Relaxed crystal structures

Na7Al3O8 (P-1), relaxed in r2SCAN:
{"group": "P-1", "cell": {"a": 5.837, "b": 7.928, "c": 11.265, "alpha": 69.42, "beta": 89.61, "gamma": 70.98}, "sites": [["Na", "2i", 0.0268, 0.209, 0.2285], ["Na", "2i", 0.0507, 0.1925, 0.7387], ["Na", "2i", 0.1264, 0.5879, 0.0564], ["Na", "2i", 0.16, 0.5978, 0.5498], ["Na", "2i", 0.2243, 0.0187, 0.0507], ["Na", "2i", 0.2436, 0.9898, 0.5561], ["Na", "2i", 0.3504, 0.4002, 0.8318], ["Al", "2i", 0.3337, 0.404, 0.3418], ["Al", "2i", 0.4324, 0.8004, 0.3633], ["Al", "2i", 0.4576, 0.8247, 0.8551], ["O", "2i", 0.0345, 0.4901, 0.2694], ["O", "2i", 0.14, 0.9072, 0.3947], ["O", "2i", 0.1774, 0.8671, 0.9179], ["O", "2i", 0.279, 0.3011, 0.0353], ["O", "2i", 0.3433, 0.2652, 0.5063], ["O", "2i", 0.4321, 0.5939, 0.3374], ["O", "2i", 0.4496, 0.7181, 0.7389], ["O", "2i", 0.477, 0.0596, 0.7749]]}
